Relaxed point defects in TeS3Cd4 (I-42m)

Each is one defect in a periodic cell, named by the atoms that it adds and removes. Nearby atoms may have rearranged, and its site needn't be the most stable one. Unless it was free, the lattice is the bulk crystal's, which may come from another functional.

Cd in place of one S atom (Cd25S17Te6, charge -1, atomic moments summing to 0.5 μB), relaxed in r2SCAN+rVV10:
48
Lattice="3.0117 -9.0352 -5.9908 3.0117 9.0352 -5.9908 9.0352 -3.0117 5.9908" pbc="T T T"
Te 6.071 0.009 -11.921
S 5.93 -3.029 -8.95
S 9.14 -0.171 -8.922
Cd 4.31 1.706 -8.042
Cd 7.269 -1.317 -7.595
Cd 4.547 -4.612 -7.469
S 6.189 -6.049 -6.155
S 5.798 0.218 -6.239
Te 8.918 -3.005 -6.073
S 11.963 -0.031 -6.014
S 6.027 6.079 -5.883
Te 2.864 -3.328 -5.654
Cd 4.601 -1.374 -4.629
Cd 7.375 1.373 -4.595
Cd 5.011 -7.569 -4.49
Cd 7.391 -4.643 -4.394
Cd 13.417 -4.608 -4.403
Cd 10.591 -1.507 -4.448
Cd 4.57 4.646 -4.38
Cd 13.039 0.942 -3.899
Cd 3.507 -5.879 -3.084
S 6.227 -2.741 -3.127
S 9.086 0.105 -3.108
S 6.078 3.01 -3.097
S 8.989 -6.044 -2.968
S 11.856 -3.189 -2.964
S 3.048 -0.056 -3.03
S 12.006 3.05 -2.89
S 9.135 5.973 -2.925
Cd 4.532 1.551 -1.72
Cd 7.566 -7.625 -1.558
Cd 4.625 -3.971 -1.592
Cd 1.645 -1.615 -1.558
Cd 7.848 -1.522 -1.601
Cd 7.589 4.43 -1.612
Cd 10.458 -10.424 -1.511
Cd 10.367 1.662 -1.514
Cd 10.47 -4.657 -1.394
Te 6.004 -5.912 -0.03
S 9.088 -3.038 0.019
Te 6.067 -0.052 -0.016
S 8.94 3.05 0.035
Te 11.967 0.009 0.061
Cd 7.68 -4.444 1.598
Cd 7.586 1.605 1.62
Cd 4.542 -1.695 1.656
Cd 10.419 -1.628 1.667
S 9.006 0.009 3.03

Cd in place of one Te atom (Cd25S18Te5, charge +2), relaxed in r2SCAN+rVV10:
48
Lattice="3.0117 -9.0352 -5.9908 3.0117 9.0352 -5.9908 9.0352 -3.0117 5.9908" pbc="T T T"
S 6.054 -2.996 -8.976
S 9.023 -0.034 -8.995
S 5.977 2.998 -8.994
Cd 4.616 -4.586 -7.544
Cd 7.408 -1.378 -7.53
Cd 4.623 1.389 -7.529
S 5.984 -6.064 -6.006
Te 9.016 -3.026 -5.999
S 6.013 0.002 -5.964
S 12.059 -0.026 -5.979
Te 3.009 3.012 -5.985
Te 9.021 2.986 -6.003
S 6.001 6.029 -5.961
Cd 7.408 -4.633 -4.418
Cd 4.631 -1.402 -4.388
Cd 10.603 -1.407 -4.422
Cd 7.415 1.396 -4.392
Cd 4.61 4.592 -4.394
Cd 4.797 -7.241 -4.181
Cd 13.337 -4.726 -4.179
S 9.038 -6.037 -3.021
S 5.997 -3.039 -3
S 12.055 -2.966 -3.006
S 3.009 0.036 -2.987
S 9.025 -0.012 -3.012
S 6.012 3.005 -2.998
S 12.023 3.059 -2.968
Cd 10.387 -10.264 -1.691
Cd 1.794 -1.689 -1.69
Cd 7.652 -7.637 -1.59
Cd 4.4 -4.416 -1.573
Cd 10.418 -4.406 -1.624
Cd 7.632 -1.64 -1.631
Cd 10.429 1.538 -1.603
Cd 4.446 1.603 -1.566
Cd 7.578 4.41 -1.6
Cd 11.18 5.155 -0.843
Te 12.026 -5.987 0.003
S 9.049 -3 -0.036
Te 6.066 -0.017 -0.008
S 9.089 3.055 -0.025
Cd 7.642 -4.406 1.486
Cd 10.428 -7.613 1.565
Cd 4.439 -1.603 1.564
Cd 10.429 -1.626 1.556
Cd 7.643 1.616 1.571
S 6.07 -3.028 3.012
S 9.081 0.013 2.99

Cd in place of one Te atom (Cd25S18Te5, charge +4), relaxed in r2SCAN+rVV10:
48
Lattice="3.0117 -9.0352 -5.9908 3.0117 9.0352 -5.9908 9.0352 -3.0117 5.9908" pbc="T T T"
S 6.068 -2.994 -8.93
S 9.068 0.012 -8.896
S 6.012 3.021 -8.884
Cd 7.406 -1.35 -7.515
Cd 4.635 1.353 -7.516
Cd 4.654 -4.541 -7.422
S 12.076 -0.021 -5.97
S 5.987 -6.078 -5.945
Te 8.974 -2.987 -5.942
Te 2.994 -2.891 -5.946
S 6.026 0.011 -5.949
Te 3.091 3.011 -5.95
Te 9.017 2.99 -5.936
S 6.019 6.061 -5.914
Cd 7.386 -4.624 -4.383
Cd 10.65 -1.43 -4.437
Cd 7.385 1.402 -4.376
Cd 4.607 4.644 -4.366
Cd 4.667 -1.35 -4.35
Cd 4.866 -7.165 -4.043
Cd 13.209 -4.909 -4.033
S 9.016 -0.043 -3.087
S 9.049 -5.974 -2.975
S 5.981 -3.029 -2.977
S 12.103 -2.964 -3.035
S 5.96 2.981 -3.016
S 3.032 0.068 -2.941
Cd 10.254 -10.081 -1.873
Cd 1.976 -1.851 -1.855
Cd 7.648 -1.653 -1.685
Cd 10.452 -4.343 -1.622
Cd 10.423 1.288 -1.578
Cd 7.346 4.415 -1.572
Cd 10.487 4.437 -1.576
Cd 7.684 -7.553 -1.517
Cd 4.452 -4.386 -1.497
Cd 4.451 1.613 -1.496
S 9.152 -2.864 -0.068
S 9.081 3.044 -0.053
Te 6.17 0.016 -0.017
Cd 7.726 -4.333 1.266
Cd 4.326 -1.363 1.443
Cd 10.64 -7.765 1.458
Cd 10.491 -1.565 1.61
Cd 7.59 1.596 1.713
S 9.027 -5.939 3.014
S 6.135 -3.026 3.029
S 9.15 0.075 3.039

Cd in place of one Te atom (Cd25S18Te5, charge -2), loosely relaxed in r2SCAN+rVV10:
48
Lattice="3.0117 -9.0352 -5.9908 3.0117 9.0352 -5.9908 9.0352 -3.0117 5.9908" pbc="T T T"
Cd 6.042 -0.015 -11.495
S 5.982 -3.072 -8.904
S 9.178 -0.034 -8.819
Cd 7.437 -1.444 -7.591
Cd 4.647 1.392 -7.608
Cd 4.639 -4.707 -7.509
S 6.052 -0.003 -6.008
S 6.114 -6.018 -5.936
Te 3.003 -3.058 -5.948
Te 9.052 -3.019 -5.927
Cd 7.454 1.468 -4.466
Cd 4.596 4.78 -4.468
Cd 13.337 -4.575 -4.358
Cd 4.657 -1.413 -4.431
Cd 10.774 -1.396 -4.442
Cd 4.738 -7.484 -4.31
Cd 7.449 -4.634 -4.313
S 9.063 0.016 -3.086
S 3.088 0.081 -3.1
S 6.013 3.093 -3.104
S 8.92 5.992 -3.128
S 9.043 -6.081 -2.914
S 3.087 -5.98 -2.902
S 6.006 -3.004 -2.95
S 11.907 -3.002 -2.821
Cd 1.088 -1.019 -1.871
Cd 7.66 -1.557 -1.633
Cd 4.434 1.697 -1.648
Cd 10.398 1.664 -1.633
Cd 7.621 4.419 -1.599
Cd 10.35 -4.439 -1.456
Cd 4.228 -4.197 -1.485
Cd 7.908 -7.864 -1.429
Te 6.014 -6.063 -0.217
S 2.681 -2.685 -0.155
S 9.411 -9.372 -0.062
Te 12.071 0.073 -0.067
Te 5.981 0.001 -0.046
S 8.956 2.966 -0.02
S 8.951 -2.966 0.053
Cd 7.506 -4.501 1.508
Cd 4.272 -1.595 1.5
Cd 10.468 -1.525 1.521
Cd 10.453 -7.765 1.615
Cd 7.597 1.581 1.587
S 9.004 -6.06 2.882
S 9.038 0.012 2.989
Cd 7.93 -2.047 4.139

Cd in place of one Te atom (Cd25S18Te5, charge -4), loosely relaxed in r2SCAN+rVV10:
48
Lattice="3.0117 -9.0352 -5.9908 3.0117 9.0352 -5.9908 9.0352 -3.0117 5.9908" pbc="T T T"
S 9.053 -0.059 -8.992
S 6.011 2.942 -9.05
S 6.031 -3.118 -8.869
Cd 4.641 -4.828 -7.557
Cd 7.511 -1.498 -7.571
Cd 4.59 1.451 -7.547
S 6.131 0.036 -6.053
Te 3.033 -3.074 -6.028
S 6.11 5.857 -6.015
Te 9.008 -3.115 -5.868
S 11.835 0.109 -5.945
S 5.743 -6.371 -5.849
Cd 7.249 -4.849 -4.485
Cd 4.732 -1.428 -4.532
Cd 4.092 -8.092 -4.404
Cd 7.428 1.449 -4.358
Cd 10.59 -1.367 -4.315
Cd 4.654 4.649 -4.34
Cd 13.991 -4.07 -4.217
S 3.19 0.01 -3.167
S 9.057 -6.027 -3.064
S 6.05 -3.05 -3.05
S 11.963 -2.966 -2.898
S 9.012 0.067 -2.895
S 6.037 3.03 -2.905
Cd 7.582 -7.585 -1.687
Cd 4.419 -4.502 -1.707
Cd 10.394 -4.443 -1.565
Cd 7.589 -1.62 -1.571
Cd 4.317 1.641 -1.572
Cd 7.732 4.465 -1.562
Cd 10.293 -10.323 -1.529
Cd 1.799 -1.515 -1.49
Cd 10.459 1.758 -1.541
Te 6.047 -5.99 0.005
S 9.002 -3.017 0.03
Te 6.079 0.119 0.008
Te 12.011 0.034 0.063
S 9.342 3.378 0.074
Cd 7.849 1.866 1.436
Cd 4.374 -1.582 1.454
Cd 10.404 -7.689 1.576
Cd 7.661 -4.399 1.711
Cd 10.385 -1.626 1.684
S 5.913 -2.972 2.873
S 8.953 0.106 2.885
S 9.103 -6.054 2.971
Cd 8.892 -3.08 5.364

Cd in place of one Te atom (Cd25S18Te5, charge +3, atomic moments summing to 0.5 μB), relaxed in r2SCAN+rVV10:
48
Lattice="3.0117 -9.0352 -5.9908 3.0117 9.0352 -5.9908 9.0352 -3.0117 5.9908" pbc="T T T"
S 6.054 -2.993 -8.959
S 9.055 -0.016 -8.949
S 5.986 3.023 -8.938
Cd 4.629 -4.555 -7.476
Cd 7.407 -1.364 -7.523
Cd 4.629 1.378 -7.521
S 5.987 -6.056 -5.964
Te 9.006 -3.022 -5.998
S 6.003 -0.006 -5.958
S 12.088 -0.024 -5.967
Te 3.032 3.015 -5.981
Te 9.006 2.969 -6.007
S 6.01 6.059 -5.915
Cd 7.411 -4.615 -4.394
Cd 10.627 -1.428 -4.446
Cd 7.397 1.39 -4.399
Cd 4.593 4.609 -4.386
Cd 4.633 -1.37 -4.347
Cd 13.307 -4.786 -4.154
Cd 4.843 -7.185 -4.088
S 9.013 -0.045 -3.068
S 9.063 -6.005 -3.007
S 5.992 -3.028 -2.983
S 12.089 -2.963 -3.033
S 5.966 2.972 -3.021
S 2.998 0.054 -2.943
S 11.982 3.099 -2.947
Cd 10.359 -10.217 -1.742
Cd 1.835 -1.736 -1.719
Cd 7.699 -7.611 -1.567
Cd 10.451 -4.371 -1.63
Cd 7.643 -1.648 -1.646
Cd 10.414 1.421 -1.631
Cd 7.466 4.393 -1.632
Cd 4.407 -4.377 -1.534
Cd 4.437 1.604 -1.511
Cd 10.832 4.812 -1.196
S 9.104 3.067 -0.092
Te 12.024 -5.939 0.032
S 9.092 -2.955 -0.048
Te 6.132 0.006 0.006
Cd 7.659 -4.404 1.359
Cd 10.504 -7.642 1.549
Cd 4.434 -1.507 1.543
Cd 10.453 -1.6 1.576
Cd 7.655 1.62 1.636
S 6.12 -3.07 3.029
S 9.117 0.035 3.023

Cd in place of one Te atom (Cd25S18Te5, charge -1, atomic moments summing to 0.5 μB), relaxed in r2SCAN+rVV10:
48
Lattice="3.0117 -9.0352 -5.9908 3.0117 9.0352 -5.9908 9.0352 -3.0117 5.9908" pbc="T T T"
Cd 6.06 0.007 -11.501
S 6.016 -3.087 -8.896
S 9.175 -0.048 -8.829
Cd 7.446 -1.439 -7.565
Cd 4.654 1.392 -7.598
Cd 4.622 -4.702 -7.5
Te 3.003 -3.038 -5.958
S 6.043 -0.007 -5.998
S 6.039 -6.074 -5.917
Te 9.028 -3.052 -5.918
Cd 10.74 -1.392 -4.463
Cd 7.449 1.467 -4.464
Cd 4.617 4.751 -4.489
Cd 4.642 -1.407 -4.412
Cd 7.406 -4.665 -4.315
Cd 4.712 -7.44 -4.171
Cd 13.38 -4.637 -4.25
S 9.064 0.021 -3.081
S 3.058 0.071 -3.066
S 6.009 3.082 -3.081
S 8.929 5.984 -3.136
S 6.006 -3.001 -2.952
S 9.045 -6.076 -2.932
S 3.048 -5.94 -2.888
S 11.948 -3 -2.874
Cd 1.055 -1.074 -1.902
Cd 7.664 -1.56 -1.634
Cd 4.425 1.683 -1.626
Cd 10.405 1.658 -1.631
Cd 7.616 4.429 -1.599
Cd 10.367 -4.429 -1.492
Cd 4.236 -4.17 -1.477
Cd 7.906 -7.848 -1.442
Te 5.997 -6.068 -0.23
S 9.39 -9.389 -0.086
S 2.68 -2.666 -0.145
Te 12.073 0.065 -0.075
S 8.971 -2.973 0.032
Te 6.018 0.026 -0.039
S 9.03 3.038 -0.005
Cd 7.506 -4.503 1.472
Cd 4.306 -1.587 1.483
Cd 10.474 -1.534 1.517
Cd 10.438 -7.761 1.563
Cd 7.634 1.62 1.577
S 8.984 -6.078 2.851
S 9.05 0.021 2.973
Cd 7.93 -2.028 4.103

Cd in place of one Te atom (Cd25S18Te5, charge -3, atomic moments summing to 0.5 μB), relaxed in r2SCAN+rVV10:
48
Lattice="3.0117 -9.0352 -5.9908 3.0117 9.0352 -5.9908 9.0352 -3.0117 5.9908" pbc="T T T"
S 6.017 2.972 -8.987
S 6.042 -3.086 -8.852
S 9.077 -0.075 -8.943
Cd 4.662 -4.796 -7.532
Cd 7.526 -1.498 -7.517
Cd 4.589 1.467 -7.501
Te 3.033 -3.061 -6.021
S 12.008 -0.051 -6.015
S 6.117 0.036 -6.025
Te 2.987 3.097 -5.925
S 5.747 -6.357 -5.84
Te 9.015 -3.122 -5.834
Cd 7.244 -4.849 -4.452
Cd 4.729 -1.434 -4.51
Cd 4.133 -8.034 -4.291
Cd 10.626 -1.365 -4.343
Cd 7.41 1.457 -4.338
Cd 4.666 4.7 -4.35
Cd 13.914 -4.099 -4.15
S 3.163 0.03 -3.167
S 9.044 -6.04 -3.03
S 6.043 -3.045 -3.023
S 11.957 -2.939 -2.853
S 9.037 0.069 -2.93
S 6.016 3.057 -2.916
Cd 10.386 -10.435 -1.755
Cd 1.678 -1.543 -1.748
Cd 7.661 -7.659 -1.624
Cd 4.409 -4.446 -1.635
Cd 10.381 -4.439 -1.556
Cd 7.606 -1.597 -1.592
Cd 4.318 1.655 -1.561
Cd 10.427 1.759 -1.534
Cd 7.712 4.458 -1.539
S 2.992 -3.045 -0.091
Te 6.034 -6.041 -0.025
S 8.99 -3.004 0.026
Te 6.082 0.118 -0.002
S 9.325 3.366 0.092
Cd 4.353 -1.56 1.434
Cd 7.807 1.868 1.45
Cd 10.443 -7.734 1.54
Cd 7.619 -4.423 1.64
Cd 10.405 -1.601 1.621
S 5.888 -3.003 2.84
S 9.056 -6.105 2.889
S 8.995 0.114 2.88
Cd 8.929 -3.103 5.523

One interstitial Cd atom (Cd65S48Te16, charge +2), relaxed in r2SCAN+rVV10:
129
Lattice="0 -12.047 -11.9815 -12.047 0 -11.9815 12.047 0 -11.9815" pbc="T T T"
Cd -1.378 -10.589 -31.502
Cd 1.428 -10.686 -28.395
Cd -1.377 -7.424 -28.387
Cd -4.621 -10.651 -28.34
S 0.013 -9.061 -26.995
S -2.999 -12.041 -26.95
S -6.019 -9.038 -26.948
Cd 1.818 -7.818 -25.755
Cd -1.617 -4.405 -25.707
Cd -1.586 -10.453 -25.552
Cd 4.469 -10.482 -25.559
Cd -4.396 -7.662 -25.56
Cd -7.635 -10.429 -25.54
Te 0.099 -6.128 -24.09
S -3.01 -9.061 -23.975
S 3.056 -9.067 -23.974
S -9.026 -9.037 -23.954
S -3.015 -3.004 -23.91
Cd -1.499 -4.521 -22.494
Cd -4.404 -10.471 -22.374
Cd 1.635 -10.452 -22.387
Cd -10.422 -10.412 -22.359
Cd 7.623 -10.378 -22.375
Cd -1.556 -7.795 -22.389
Cd -7.65 -7.641 -22.358
Cd 4.443 -7.65 -22.383
Cd 1.772 -4.471 -22.399
Cd -1.633 -1.354 -22.351
Cd -4.665 -4.379 -22.341
S -6.015 -9.048 -20.99
S -2.959 -5.998 -20.976
S -0.017 -3.06 -20.981
S 3.013 -12.031 -20.949
S 8.995 -11.965 -20.903
S 0.046 -9.063 -20.94
S 6.02 -9.03 -20.948
S 3.042 -6.065 -20.943
Cd -7.404 -10.663 -19.56
Cd -1.391 -10.683 -19.559
Cd -10.64 -7.423 -19.563
Cd 7.436 -7.411 -19.563
Cd 4.661 -4.627 -19.561
Cd 4.627 -10.642 -19.541
Cd -4.678 -7.496 -19.516
Cd 1.431 -7.45 -19.528
Cd -7.476 -4.637 -19.518
Cd -4.65 -1.361 -19.539
Cd 1.475 -1.34 -19.519
Cd -1.392 -4.623 -19.288
S 0.018 -12.045 -17.971
Te -9.02 -9.041 -17.985
Te -2.97 -9.028 -17.98
S -12.036 -6.026 -17.982
S -5.997 -6.004 -17.989
S 6.025 -6.036 -17.974
Te 3.009 -3.044 -17.982
S -0.009 -0.016 -17.988
S 6.018 -12.028 -17.948
Te 3.03 -9.046 -17.935
Te 9.021 -9.023 -17.949
S 0.059 -6.075 -17.905
Te -3.052 -2.958 -17.923
Cd 1.403 -10.658 -16.367
Cd -4.607 -10.646 -16.41
Cd -7.374 -7.442 -16.415
Cd 4.641 -7.419 -16.366
Cd -10.639 -4.635 -16.408
Cd -4.622 -4.634 -16.35
Cd 7.418 -4.629 -16.412
Cd -7.407 -1.39 -16.362
Cd 4.627 -1.41 -16.411
Cd -1.39 -7.44 -16.326
Cd 1.425 -4.626 -16.325
Cd -1.378 -1.388 -16.347
S -2.99 -12.042 -14.989
S -6.001 -9.049 -14.987
S 0.016 -9.049 -14.958
S -8.992 -6.016 -15.017
S -3.004 -6.023 -14.969
S 3.032 -6.031 -14.956
S 9.024 -6.045 -15
S -6.011 -3.008 -14.973
S 0.008 -3.011 -14.968
S 6.023 -3.029 -14.991
S -9.025 0.001 -14.967
S 3.034 -0.013 -14.986
Cd 7.593 -1.566 -13.657
Cd -1.614 -10.423 -13.562
Cd -4.401 -7.642 -13.57
Cd 1.625 -7.642 -13.555
Cd -7.597 -4.417 -13.574
Cd -1.605 -4.41 -13.557
Cd 4.407 -4.402 -13.559
Cd -10.401 -1.624 -13.583
Cd -4.387 -1.62 -13.565
Cd 1.628 -1.614 -13.57
Te 0.047 -12.024 -12.01
S -3.002 -9.032 -11.982
Te 6.009 -6.058 -12.004
Te -6.007 -6.027 -11.98
Te 0.011 -6.025 -11.983
S -9.005 -3.011 -11.996
S -3 -3.014 -11.981
S 3.016 -3.013 -11.98
Te -6.015 -0.007 -11.997
Te 0.014 -0.01 -11.979
Te 6.058 -0.028 -11.948
Cd -1.604 -7.629 -10.394
Cd -4.387 -4.413 -10.393
Cd 1.613 -4.41 -10.392
Cd -7.599 -1.618 -10.393
Cd -1.601 -1.628 -10.392
Cd 4.36 -1.59 -10.391
S 0.008 -9.029 -8.989
S -3 -6.026 -8.988
S 3.013 -6.023 -8.988
S -6.007 -3.021 -8.99
S 0.011 -3.014 -8.986
S -9.018 -0.003 -9.01
S -2.997 -0.012 -8.99
S 5.946 -2.958 -8.915
Cd -1.386 -4.629 -7.589
Cd -4.608 -1.411 -7.583
Cd 1.396 -1.401 -7.582
Te -2.997 -3.022 -5.995
Te 3.008 -2.985 -5.967
S -6.006 -0.011 -5.999
Cd -1.391 -1.391 -4.428
S 0.024 -2.998 -3.017
